Relaxed structures from a DFT study of an N vacancy near the interface of Si3N4 on the polar faces of Al0.25Ga0.75N

They can include metastable forms and reference structures, such as a clean host or a free molecule. Learned potentials proposed many of the starting structures, and made any amorphous part.

A reaction's end (Al20Ga55H22N145Si50, charge +2), relaxed in r2SCAN:
292
Lattice="11.4786 0 0 -0.4415 11.4701 0 -0.3003 -0.2072 23.7841" pbc="T T T"
H 7.232 10.31 0.024
N 10.208 1.191 0.484
N 0.044 6.602 0.555
N 9.181 4.394 0.685
N 6.997 1.965 0.772
N 3.85 2.701 0.833
N 0.762 3.503 0.838
N 6.092 5.014 0.775
N 2.126 8.883 0.844
N 10.566 9.666 0.818
N 4.311 11.065 0.785
N 1.643 0.405 0.933
N 3.104 5.792 0.924
N 8.307 7.357 0.91
N 5.245 8.029 0.911
N 7.469 10.409 1.001
Ga 8.742 2.485 1.257
Ga 10.139 7.847 1.34
Al 9.252 10.951 1.314
Ga 6.544 0.269 1.441
Ga 3.361 0.882 1.445
Al 0.414 1.663 1.366
Ga 5.7 3.172 1.41
Ga 10.958 4.846 1.415
Ga 1.799 7.034 1.385
Al 0.841 10.177 1.412
Ga 2.592 4.086 1.46
Ga 7.84 5.563 1.452
Al 4.76 6.259 1.455
Ga 6.988 8.618 1.545
Ga 3.902 9.315 1.503
N 9.223 10.927 3.228
N 0.358 1.744 3.273
N 8.787 2.507 3.254
N 10.963 4.833 3.318
N 10.099 7.831 3.292
N 0.857 10.069 3.322
N 6.525 0.199 3.379
N 3.488 0.946 3.386
N 5.662 3.311 3.36
N 2.576 4.048 3.404
N 7.822 5.539 3.368
N 4.817 6.319 3.371
N 1.733 7.1 3.372
N 6.945 8.603 3.45
N 3.893 9.312 3.424
Ga 1.681 0.434 3.923
Ga 10.095 1.231 3.938
Ga 6.996 2.006 3.939
Al 3.038 5.821 3.933
Ga 10.543 9.64 3.928
Ga 3.9 2.746 3.99
Ga 0.804 3.508 3.969
Ga 9.198 4.28 3.955
Al 6.083 5.051 3.974
Ga -0.037 6.6 3.994
Ga 8.329 7.334 3.979
Al 5.212 8.069 4.013
Al 2.131 8.847 3.995
Ga 7.454 10.423 3.969
Ga 4.339 11.134 4.036
N 1.683 0.454 5.896
N 10.088 1.223 5.889
N 6.979 1.955 5.905
N 3.884 2.747 5.934
N 0.765 3.542 5.922
N 9.242 4.299 5.902
N 6.097 5.042 5.859
N 2.988 5.841 5.855
N -0.042 6.554 5.945
N 8.325 7.355 5.914
N 5.181 8.124 5.892
N 2.152 8.845 5.897
N 10.525 9.644 5.879
N 7.414 10.448 5.92
N 4.358 11.123 5.99
Al 6.541 0.208 6.521
Ga 0.373 1.736 6.548
Ga 8.756 2.498 6.503
Ga 5.661 3.261 6.524
Ga 2.557 4.051 6.518
Al 10.97 4.8 6.523
Ga 7.863 5.555 6.498
Ga 4.764 6.318 6.517
Al 1.707 7.091 6.494
Ga 10.1 7.868 6.532
Ga 6.965 8.636 6.5
Al 3.88 9.355 6.516
Ga 0.819 10.135 6.54
Ga 9.204 10.912 6.534
Ga 3.441 0.959 6.553
N 6.526 0.213 8.428
N 8.748 2.507 8.444
N 10.973 4.793 8.424
N 7.81 5.555 8.437
N 1.706 7.097 8.388
N 6.925 8.621 8.447
N 3.9 9.32 8.412
N 3.403 0.999 8.537
N 0.4 1.704 8.524
N 5.617 3.291 8.485
N 2.592 4.013 8.484
N 4.81 6.319 8.48
N 10.084 7.909 8.478
N 0.827 10.185 8.519
N 9.202 10.918 8.489
Ga 9.179 4.313 9.028
Al 6.089 5.042 9.045
Ga -0.06 6.605 9.029
Ga 8.293 7.36 9.017
Al 5.204 8.09 9.032
Ga 4.302 11.119 9.016
Al 1.68 0.447 9.135
Ga 10.07 1.242 9.098
Ga 6.973 2.006 9.058
Al 3.885 2.77 9.065
Ga 0.822 3.521 9.123
Ga 3.006 5.821 9.086
Ga 2.131 8.855 9.112
Ga 7.422 10.399 9.06
Ga 10.54 9.688 9.179
N 6.098 5.017 10.946
N 8.305 7.389 10.934
N 5.179 8.101 10.929
N 10.056 1.314 11.045
N 7.027 1.992 11.025
N 3.886 2.767 10.985
N 9.161 4.317 10.959
N 2.947 5.849 11.039
N -0.049 6.65 10.959
N 7.423 10.407 11.023
N 4.247 11.041 10.984
N 1.655 0.447 11.094
N 0.797 3.503 11.132
N 2.147 8.809 11.093
N 10.535 9.758 11.206
Ga 6.474 0.178 11.501
Ga 3.454 0.962 11.463
Ga 10.932 4.872 11.516
Al 0.327 1.722 11.648
Al 8.762 2.582 11.578
Ga 5.669 3.241 11.593
Ga 7.832 5.629 11.586
Ga 4.762 6.29 11.57
Ga 10.057 7.909 11.602
Ga 6.951 8.608 11.571
Al 3.89 9.265 11.613
Al 1.642 7.066 11.676
Ga 9.121 11.041 11.726
Ga 2.577 4.071 11.759
Ga 0.899 10.1 11.876
H 0.238 1.51 13.233
N 6.109 0.065 13.335
H 3.812 1.176 13.299
N 8.867 2.942 13.404
N 10.729 5.203 13.447
N 8.016 5.79 13.514
N 4.981 6.143 13.482
N 9.934 7.834 13.505
N 6.918 8.334 13.48
N 2.962 4.261 13.627
N 1.357 7.114 13.561
N 3.98 8.705 13.594
N 9.015 0.042 13.715
N 5.52 3.096 13.659
H -0.068 4.543 13.849
H 6.501 3.208 13.938
Si 9.08 4.572 13.939
N 1.489 9.783 13.853
Si 8.328 7.439 14.024
H 4.164 9.627 14.019
Si 5.143 1.254 14.131
Si -0.273 6.843 14.087
Si 5.424 7.665 14.088
H 0.413 2.657 14.235
Si 4.568 4.647 14.169
Si 2.319 8.319 14.335
H 9.277 10.998 14.303
Si 6.955 11.195 14.377
Si 8.86 1.707 14.577
N 0.541 3.38 14.962
Si 2.16 3.881 15.066
N 7.319 1.34 15.248
Si 0.789 10.475 15.179
N 1.546 0.66 15.448
N 10.554 10.687 15.528
N 9.182 4.323 15.611
N 4.704 0.529 15.684
N 3.3 2.683 15.657
N 8.366 7.881 15.733
N 10.12 1.845 15.754
N 5.558 7.849 15.796
N 6.732 10.391 15.835
N 4.745 4.763 15.912
N -0.414 6.808 15.85
Si 10.607 3.458 15.991
Si -0.087 0.819 16.136
Si 3.051 1.105 16.131
N 2.707 8.026 16.099
H 9.042 5.12 16.215
N 1.981 5.221 16.216
Si 6.955 8.754 16.3
Si 6.442 0.542 16.527
Si 4.516 3.25 16.728
Si 9.725 7.599 16.724
N 1.019 9.759 16.803
Si 0.497 5.7 16.904
Si 4.258 7.995 16.879
Si 3.486 5.329 17.032
Si -0.584 10.224 17.156
N 5.759 2.191 17.423
N -0.372 4.206 17.425
H 6.594 2.782 17.519
Si 1.657 8.409 17.535
H 6.88 6.053 17.685
H 4.406 9.227 17.676
N 2.696 1.275 17.792
N 10.135 8.927 17.83
N -0.175 0.345 17.865
N 9.456 6.424 17.928
N 3.553 3.919 18.007
N 4.03 6.637 17.959
N 7.064 8.851 18.015
N 7.107 0.322 18.155
H 2.272 0.479 18.246
N 0.747 6.919 18.256
Si 7.986 6.012 18.658
Si 2.729 2.666 18.784
Si 7.43 10.395 18.776
Si 10.128 3.934 18.889
N 9.718 2.267 19.028
Si 5.958 1.235 19.115
Si 10.661 6.607 19.148
H 8.713 2.238 19.162
N 8.419 4.462 19.24
Si 10.395 0.715 19.311
N 2.068 8.757 19.263
N 9.02 10.698 19.436
Si 6.538 8.157 19.556
Si 10.115 9.319 19.563
Si 4.319 6.27 19.664
N 5.028 -0.114 19.804
N 1.364 3.002 19.82
N -0.374 5.089 19.8
N 3.906 2.248 19.947
N 5.457 4.909 20.001
Si 1.691 7.25 20.043
N 7.549 6.898 20.084
N 4.924 7.922 20.101
N 6.451 2.526 20.186
N 2.605 5.817 20.178
N 9.987 7.761 20.186
N 6.679 9.768 20.198
Si 7.144 4.104 20.322
N 2.181 0.307 20.353
Si 1.734 10.056 20.447
Si 1.191 4.621 20.479
N -0.003 9.887 20.502
Si 4.925 3.374 20.605
Si 3.817 0.698 20.659
Si 4.825 9.709 20.689
Si 1.164 1.578 20.924
N 11.031 0.92 21.032
H -0.35 10.729 20.99
Si 8.753 7.36 21.324
N 0.752 7.366 21.535
H 0.232 8.247 21.476
N 3.169 9.866 21.519
Si 7.307 10.086 21.797
N 8.388 0.281 22.035
N 7.357 4.338 22.049
N 0.776 4.798 22.169
N 9.579 5.994 22.193
N 8.276 8.743 22.161
N 4.115 0.925 22.326
N 4.527 3.635 22.251
N 5.558 10.117 22.282
Si 9.833 1.241 22.41
N 1.705 2.286 22.396
N 10.122 3.023 22.374
H 5.464 6.127 22.391
H 7.605 0.794 22.464
Si -0.155 6.2 22.55
Si 8.972 4.385 22.706
Si 5.767 4.746 22.818
Si 4.078 10.811 22.833
Si 3.452 2.395 22.904
Si 0.389 3.324 22.905
H 1.903 8.653 23.608
H 10.208 9.434 23.578
H 7.948 7.304 23.684
H 4.971 7.88 23.675

A reaction's end (Al20Ga55H22N145Si50, charge +2), relaxed in r2SCAN:
292
Lattice="11.4786 0 0 -0.4415 11.4701 0 -0.3003 -0.2072 23.7841" pbc="T T T"
H 7.228 10.32 0.035
N 10.211 1.185 0.483
N 0.043 6.606 0.544
N 9.179 4.389 0.683
N 6.999 1.967 0.772
N 3.847 2.706 0.842
N 0.761 3.503 0.846
N 6.094 5.017 0.772
N 2.131 8.886 0.841
N 10.57 9.667 0.817
N 4.317 11.075 0.808
N 1.647 0.406 0.93
N 3.106 5.795 0.925
N 8.308 7.358 0.917
N 5.248 8.034 0.911
N 7.473 10.414 1.01
Ga 8.745 2.486 1.256
Ga 10.142 7.847 1.336
Al 9.257 10.952 1.317
Al 0.416 1.662 1.367
Ga 5.702 3.176 1.41
Ga 10.956 4.851 1.41
Ga 7.843 5.564 1.45
Ga 1.798 7.036 1.376
Al 0.846 10.179 1.411
Ga 6.554 0.276 1.456
Ga 3.36 0.889 1.456
Ga 2.59 4.093 1.462
Al 4.763 6.262 1.454
Ga 6.992 8.62 1.547
Ga 3.905 9.316 1.507
N 9.229 10.931 3.228
N 0.362 1.747 3.273
N 8.791 2.51 3.253
N 10.966 4.838 3.313
N 10.104 7.835 3.289
N 0.863 10.073 3.32
N 6.531 0.205 3.388
N 3.49 0.952 3.392
N 5.666 3.316 3.359
N 2.579 4.053 3.404
N 7.826 5.542 3.365
N 4.822 6.324 3.369
N 1.736 7.105 3.365
N 3.897 9.316 3.425
N 6.949 8.607 3.45
Ga 1.684 0.439 3.925
Ga 10.099 1.235 3.938
Ga 7.001 2.013 3.942
Al 3.042 5.826 3.928
Ga 10.548 9.643 3.924
Ga 3.904 2.753 3.99
Ga 0.806 3.513 3.964
Ga 9.202 4.284 3.951
Al 6.088 5.055 3.972
Ga -0.033 6.604 3.989
Ga 8.333 7.337 3.974
Al 5.218 8.073 4.013
Al 2.135 8.85 3.992
Ga 7.46 10.426 3.97
Ga 4.343 11.139 4.037
N 2.994 5.847 5.848
N 1.689 0.462 5.895
N 10.093 1.23 5.887
N 6.986 1.963 5.905
N 3.892 2.755 5.933
N 0.77 3.548 5.917
N 9.248 4.304 5.897
N 6.104 5.047 5.855
N -0.036 6.559 5.939
N 8.332 7.359 5.908
N 5.189 8.13 5.889
N 2.159 8.851 5.892
N 10.531 9.651 5.873
N 7.422 10.455 5.919
N 4.365 11.131 5.989
Al 6.549 0.216 6.518
Ga 0.377 1.745 6.545
Ga 8.763 2.506 6.503
Ga 5.668 3.268 6.524
Ga 2.561 4.058 6.513
Al 10.975 4.805 6.517
Ga 7.87 5.561 6.495
Ga 4.771 6.322 6.51
Al 1.713 7.096 6.485
Ga 10.105 7.875 6.522
Ga 6.975 8.642 6.495
Al 3.888 9.362 6.509
Ga 0.824 10.142 6.533
Ga 9.211 10.919 6.532
Ga 3.448 0.968 6.551
N 6.537 0.224 8.424
N 8.755 2.516 8.442
N 10.977 4.796 8.415
N 7.818 5.563 8.434
N 1.712 7.101 8.377
N 6.939 8.631 8.44
N 3.913 9.329 8.403
N 3.412 1.01 8.533
N 0.406 1.716 8.518
N 5.625 3.301 8.486
N 2.599 4.021 8.477
N 4.819 6.324 8.47
N 10.09 7.918 8.465
N 0.833 10.194 8.508
N 9.211 10.928 8.485
Ga 9.186 4.322 9.03
Al 6.099 5.051 9.045
Ga -0.059 6.609 9.01
Ga 8.304 7.367 9.014
Al 5.219 8.095 9.015
Ga 4.314 11.13 9.005
Al 1.686 0.458 9.123
Ga 10.078 1.252 9.095
Ga 6.982 2.017 9.058
Al 3.892 2.782 9.063
Ga 0.829 3.532 9.12
Ga 3.016 5.827 9.075
Ga 2.139 8.863 9.088
Ga 7.432 10.409 9.056
Ga 10.546 9.694 9.171
N 6.109 5.029 10.947
N -0.053 6.653 10.932
N 8.321 7.397 10.931
N 5.204 8.104 10.905
N 10.065 1.324 11.041
N 7.037 2.006 11.025
N 3.892 2.783 10.986
N 9.168 4.326 10.961
N 2.959 5.858 11.027
N 7.434 10.421 11.021
N 4.264 11.057 10.973
N 1.663 0.462 11.076
N 0.806 3.518 11.129
N 2.16 8.817 11.06
N 10.545 9.764 11.195
Ga 3.461 0.972 11.441
Ga 6.486 0.193 11.501
Ga 10.938 4.883 11.519
Al 0.336 1.737 11.644
Al 8.773 2.593 11.584
Ga 5.678 3.254 11.592
Ga 7.843 5.641 11.595
Ga 4.771 6.303 11.563
Al 1.636 7.073 11.626
Ga 10.072 7.915 11.604
Ga 6.97 8.618 11.56
Al 3.911 9.273 11.565
Ga 9.135 11.051 11.72
Ga 2.583 4.088 11.767
Ga 0.913 10.114 11.841
H 0.245 1.531 13.226
N 6.127 0.107 13.34
H 3.805 1.19 13.292
N 8.889 2.951 13.409
N 10.738 5.214 13.448
N 8.03 5.803 13.525
N 4.995 6.167 13.482
N 1.341 7.135 13.489
N 9.953 7.843 13.506
N 6.947 8.354 13.472
N 4.019 8.734 13.503
N 2.962 4.303 13.641
N 9.036 0.056 13.726
N 5.52 3.113 13.66
N 1.532 9.825 13.789
H 6.501 3.217 13.943
H -0.061 4.553 13.855
Si 9.096 4.583 13.948
H 4.173 9.655 13.942
Si 8.352 7.456 14.032
Si 5.128 1.276 14.12
Si -0.257 6.85 14.098
Si 5.445 7.699 14.056
Si 4.575 4.672 14.175
Si 2.344 8.324 14.206
H 0.438 2.678 14.264
H 9.284 10.99 14.299
Si 6.97 11.234 14.383
Si 8.891 1.728 14.594
N 0.549 3.421 14.971
Si 2.158 3.932 15.086
Si 0.857 10.559 15.106
N 7.353 1.364 15.27
N 1.54 0.751 15.387
N 9.196 4.324 15.619
N 10.645 10.649 15.553
N 4.702 0.561 15.681
N 3.306 2.721 15.659
N 8.404 7.917 15.741
N 10.148 1.852 15.776
N 5.608 7.882 15.779
N 6.744 10.418 15.837
N 4.756 4.776 15.92
N -0.393 6.81 15.869
N 2.79 8.025 15.868
Si 10.633 3.481 16.015
Si 3.04 1.146 16.119
Si -0.077 0.804 16.153
H 9.052 5.119 16.227
N 1.978 5.258 16.265
Si 6.996 8.784 16.293
Si 6.459 0.566 16.531
Si 4.532 3.256 16.728
Si 9.767 7.601 16.739
Si 4.28 7.926 16.807
N 1.246 9.949 16.765
Si 3.489 5.313 17.049
Si 0.51 5.773 17.002
Si -0.402 10.197 17.169
Si 2.459 8.99 17.314
N 5.769 2.193 17.433
H 6.594 2.796 17.549
N -0.384 4.223 17.462
H 6.807 6.066 17.669
N 2.689 1.281 17.786
N 10.273 8.912 17.812
N -0.122 0.315 17.881
N 9.394 6.433 17.933
N 4.081 6.612 17.948
N 3.567 3.906 18.016
N 7.033 8.869 18.012
N 7.122 0.332 18.173
H 2.22 0.497 18.215
N 0.613 6.784 18.459
Si 7.92 5.996 18.63
H 8.715 2.102 18.705
Si 2.715 2.667 18.785
Si 7.437 10.394 18.789
Si 10.071 3.877 18.89
N 9.678 2.204 19.008
Si 5.965 1.231 19.128
N 8.346 4.423 19.175
Si 10.559 6.497 19.216
Si 10.401 0.68 19.306
N 2.217 8.763 19.33
N 9.037 10.654 19.422
Si 6.509 8.156 19.544
H 3.235 8.627 19.483
Si 10.132 9.267 19.521
Si 4.288 6.235 19.67
N 5.022 -0.111 19.82
N 1.335 2.978 19.81
N 10.946 4.962 19.916
Si 1.561 7.157 19.89
N 3.864 2.252 19.971
N 5.434 4.898 20.013
N 2.579 5.799 20.137
N 7.49 6.879 20.078
N 4.876 7.955 20.074
N 6.412 2.51 20.21
N 9.915 7.742 20.188
N 6.677 9.764 20.212
Si 7.125 4.075 20.316
N 2.18 0.29 20.391
Si 1.119 4.583 20.479
N 0.019 9.844 20.459
Si 4.896 3.371 20.619
Si 1.736 10.057 20.55
Si 3.812 0.707 20.679
Si 4.866 9.757 20.732
Si 1.156 1.57 20.929
H -0.35 10.691 20.932
N 11.03 0.895 21.023
Si 8.701 7.348 21.332
H 0.176 8.195 21.415
N 0.706 7.324 21.463
N 3.19 9.877 21.573
Si 7.319 10.084 21.814
N 8.396 0.273 22.033
N 7.35 4.322 22.041
N 0.771 4.792 22.18
N 9.546 5.994 22.21
N 8.237 8.72 22.19
N 4.121 0.938 22.342
N 4.511 3.644 22.264
N 5.577 10.152 22.31
Si 9.835 1.236 22.409
N 1.696 2.282 22.399
N 10.12 3.01 22.38
H 5.473 6.13 22.389
H 7.61 0.788 22.453
Si -0.173 6.196 22.532
Si 8.964 4.376 22.703
Si 5.765 4.746 22.816
Si 3.442 2.404 22.915
Si 0.382 3.32 22.914
Si 4.091 10.835 22.866
H 1.912 8.655 23.605
H 10.216 9.436 23.577
H 7.95 7.311 23.691
H 4.973 7.881 23.674

A reaction's end (Al20Ga55H22N145Si50, charge +2), relaxed in HSE06:
292
Lattice="11.4786 0 0 -0.4415 11.4701 0 -0.3003 -0.2072 23.7841" pbc="T T T"
H 7.251 10.309 0.028
N 10.21 1.191 0.485
N 0.043 6.602 0.547
N 9.181 4.394 0.684
N 7 1.963 0.792
N 3.851 2.7 0.832
N 0.764 3.503 0.837
N 6.092 5.012 0.771
N 10.567 9.666 0.83
N 4.313 11.06 0.78
N 3.103 5.792 0.944
N 8.309 7.359 0.914
N 5.246 8.028 0.92
N 2.125 8.884 0.854
N 1.644 0.403 0.95
N 7.472 10.406 1.007
Ga 8.746 2.485 1.26
Ga 10.14 7.847 1.345
Al 9.254 10.952 1.324
Ga 6.547 0.264 1.444
Ga 3.366 0.88 1.446
Al 0.416 1.662 1.371
Ga 5.7 3.174 1.412
Ga 10.96 4.846 1.41
Ga 7.839 5.563 1.449
Ga 1.796 7.035 1.387
Al 0.841 10.178 1.428
Ga 2.592 4.083 1.463
Al 4.76 6.257 1.462
Ga 3.902 9.313 1.507
Ga 6.99 8.616 1.551
N 9.224 10.927 3.236
N 0.359 1.746 3.279
N 8.79 2.507 3.257
N 10.963 4.834 3.315
N 10.1 7.829 3.297
N 0.858 10.068 3.334
N 6.525 0.197 3.382
N 3.492 0.946 3.388
N 5.662 3.311 3.362
N 2.576 4.046 3.406
N 7.824 5.538 3.367
N 4.82 6.319 3.377
N 1.73 7.1 3.374
N 3.894 9.313 3.428
N 6.946 8.602 3.455
Ga 1.684 0.436 3.923
Ga 10.096 1.231 3.941
Ga 6.997 2.005 3.937
Al 3.038 5.82 3.93
Ga 10.543 9.637 3.933
Ga 3.901 2.747 3.993
Ga 0.802 3.511 3.969
Ga 9.2 4.28 3.955
Al 6.085 5.05 3.977
Ga -0.037 6.598 3.998
Ga 8.328 7.332 3.983
Al 5.212 8.069 4.017
Al 2.134 8.844 4
Ga 7.452 10.422 3.973
Ga 4.34 11.133 4.04
N 1.685 0.455 5.898
N 10.089 1.222 5.892
N 6.98 1.955 5.905
N 3.885 2.746 5.937
N 0.765 3.542 5.923
N 9.243 4.298 5.903
N 6.098 5.042 5.862
N 2.989 5.84 5.855
N -0.042 6.554 5.947
N 8.325 7.354 5.918
N 5.183 8.123 5.895
N 2.153 8.844 5.901
N 10.525 9.643 5.883
N 7.415 10.447 5.924
N 4.358 11.123 5.994
Al 6.542 0.207 6.522
Ga 0.373 1.736 6.548
Ga 8.757 2.498 6.504
Ga 5.662 3.26 6.523
Ga 2.556 4.051 6.517
Al 10.971 4.799 6.525
Ga 7.864 5.555 6.5
Ga 4.764 6.317 6.515
Al 1.709 7.089 6.494
Ga 10.1 7.867 6.535
Ga 6.965 8.636 6.503
Al 3.882 9.353 6.517
Ga 0.819 10.136 6.54
Ga 9.204 10.912 6.537
Ga 3.442 0.959 6.556
N 6.527 0.214 8.431
N 8.748 2.507 8.445
N 10.972 4.792 8.426
N 7.811 5.554 8.439
N 1.706 7.095 8.389
N 6.925 8.621 8.45
N 3.901 9.319 8.413
N 3.405 0.997 8.54
N 0.399 1.704 8.523
N 5.618 3.291 8.485
N 2.592 4.014 8.482
N 4.809 6.318 8.479
N 10.083 7.908 8.481
N 0.826 10.183 8.518
N 9.202 10.917 8.492
Ga 9.178 4.311 9.029
Al 6.089 5.042 9.046
Ga -0.06 6.604 9.028
Ga 8.291 7.359 9.02
Al 5.205 8.088 9.032
Ga 4.306 11.116 9.014
Al 1.678 0.446 9.131
Ga 10.07 1.242 9.097
Ga 6.974 2.007 9.058
Al 3.885 2.773 9.063
Ga 0.824 3.52 9.12
Ga 3.006 5.821 9.085
Ga 2.131 8.854 9.108
Ga 7.421 10.399 9.063
Ga 10.539 9.688 9.181
N 6.097 5.016 10.947
N 8.305 7.388 10.936
N 5.18 8.098 10.93
N 10.055 1.313 11.043
N 7.026 1.992 11.024
N 3.886 2.767 10.985
N 9.163 4.317 10.961
N 2.947 5.849 11.039
N -0.05 6.649 10.96
N 7.422 10.407 11.027
N 4.25 11.039 10.984
N 1.655 0.444 11.089
N 0.799 3.505 11.126
N 2.145 8.809 11.09
N 10.533 9.757 11.208
Ga 3.453 0.959 11.438
Ga 6.475 0.179 11.506
Ga 10.934 4.87 11.516
Al 0.328 1.724 11.638
Al 8.763 2.582 11.578
Ga 5.669 3.241 11.591
Ga 7.832 5.628 11.586
Ga 4.761 6.288 11.571
Ga 10.056 7.907 11.604
Ga 6.95 8.606 11.574
Al 3.888 9.26 11.607
Al 1.64 7.067 11.675
Ga 9.119 11.043 11.727
Ga 2.577 4.071 11.757
Ga 0.897 10.098 11.874
H 0.249 1.512 13.224
N 6.109 0.083 13.339
H 3.806 1.185 13.309
N 8.871 2.943 13.402
N 10.734 5.201 13.448
N 8.02 5.785 13.513
N 4.984 6.135 13.483
N 9.929 7.827 13.506
N 6.914 8.324 13.482
N 2.958 4.264 13.628
N 1.351 7.117 13.56
N 3.975 8.696 13.592
N 9.011 0.051 13.72
N 5.516 3.096 13.662
H 6.494 3.206 13.943
H -0.068 4.544 13.854
Si 9.088 4.571 13.934
N 1.486 9.782 13.853
Si 8.325 7.431 14.025
H 4.164 9.617 14.013
Si 5.134 1.268 14.129
Si -0.277 6.841 14.086
Si 5.421 7.657 14.087
H 0.421 2.659 14.244
Si 4.563 4.642 14.171
Si 2.316 8.319 14.333
H 9.269 11.008 14.309
Si 6.95 11.217 14.384
Si 8.865 1.714 14.581
N 0.546 3.382 14.966
Si 2.162 3.889 15.071
Si 0.79 10.472 15.18
N 7.327 1.347 15.256
N 1.549 0.656 15.454
N 10.558 10.691 15.528
N 9.189 4.32 15.604
N 4.709 0.547 15.685
N 3.298 2.687 15.654
N 8.362 7.881 15.733
N 10.131 1.848 15.751
N 5.553 7.85 15.795
N 6.723 10.399 15.833
N 4.734 4.76 15.914
N -0.416 6.809 15.851
Si 10.612 3.461 15.987
Si -0.081 0.818 16.137
Si 3.053 1.11 16.131
N 2.703 8.025 16.099
H 9.044 5.112 16.212
N 1.975 5.221 16.224
Si 6.95 8.761 16.292
Si 6.436 0.552 16.527
Si 4.512 3.247 16.727
Si 9.723 7.598 16.722
N 1.013 9.753 16.797
Si 0.489 5.703 16.907
Si 4.255 7.991 16.878
Si 3.481 5.326 17.035
Si -0.586 10.224 17.154
N 5.755 2.193 17.424
N -0.377 4.213 17.424
H 6.587 2.783 17.526
Si 1.655 8.406 17.528
H 6.881 6.059 17.686
H 4.401 9.22 17.679
N 2.698 1.279 17.789
N 10.135 8.923 17.827
N -0.176 0.342 17.862
N 9.46 6.422 17.926
N 3.558 3.918 18.01
N 4.026 6.635 17.959
N 7.06 8.858 18.009
N 7.088 0.327 18.156
H 2.284 0.483 18.247
N 0.747 6.922 18.258
Si 7.989 6.015 18.658
Si 2.742 2.661 18.788
Si 7.421 10.402 18.769
Si 10.129 3.942 18.886
N 9.725 2.274 19.029
Si 5.934 1.247 19.113
Si 10.658 6.61 19.148
H 8.723 2.246 19.166
N 8.423 4.468 19.242
Si 10.397 0.718 19.309
N 2.068 8.754 19.253
N 9.017 10.702 19.426
Si 6.538 8.159 19.548
Si 10.109 9.322 19.552
Si 4.318 6.272 19.662
N 5.03 -0.122 19.804
N 1.386 3.005 19.828
N -0.366 5.091 19.796
N 3.938 2.226 19.928
N 5.455 4.912 20.01
Si 1.681 7.243 20.017
N 7.547 6.899 20.079
N 4.925 7.925 20.093
N 6.456 2.535 20.18
N 2.603 5.818 20.171
N 9.98 7.766 20.182
N 6.68 9.769 20.193
N 2.18 0.307 20.345
Si 7.142 4.114 20.322
Si 1.735 10.054 20.433
Si 1.198 4.625 20.479
N -0.002 9.89 20.483
Si 4.932 3.368 20.604
Si 3.817 0.68 20.662
Si 4.829 9.714 20.681
Si 1.168 1.58 20.922
N 11.034 0.921 21.03
H -0.346 10.729 20.973
Si 8.747 7.359 21.319
H 0.218 8.233 21.442
N 0.74 7.357 21.507
N 3.172 9.88 21.506
Si 7.309 10.081 21.791
N 8.398 0.27 22.043
N 7.356 4.34 22.048
N 4.525 3.626 22.247
N 0.775 4.795 22.166
N 9.576 5.992 22.186
N 8.267 8.735 22.16
N 4.109 0.921 22.327
N 5.56 10.117 22.274
Si 9.839 1.238 22.414
N 1.705 2.283 22.397
N 10.123 3.019 22.38
H 5.452 6.122 22.389
H 7.614 0.786 22.459
Si -0.16 6.196 22.538
Si 8.972 4.384 22.706
Si 5.764 4.742 22.813
Si 4.081 10.809 22.827
Si 3.45 2.391 22.903
Si 0.387 3.321 22.904
H 1.893 8.663 23.619
H 10.214 9.44 23.592
H 7.955 7.312 23.689
H 4.973 7.871 23.686
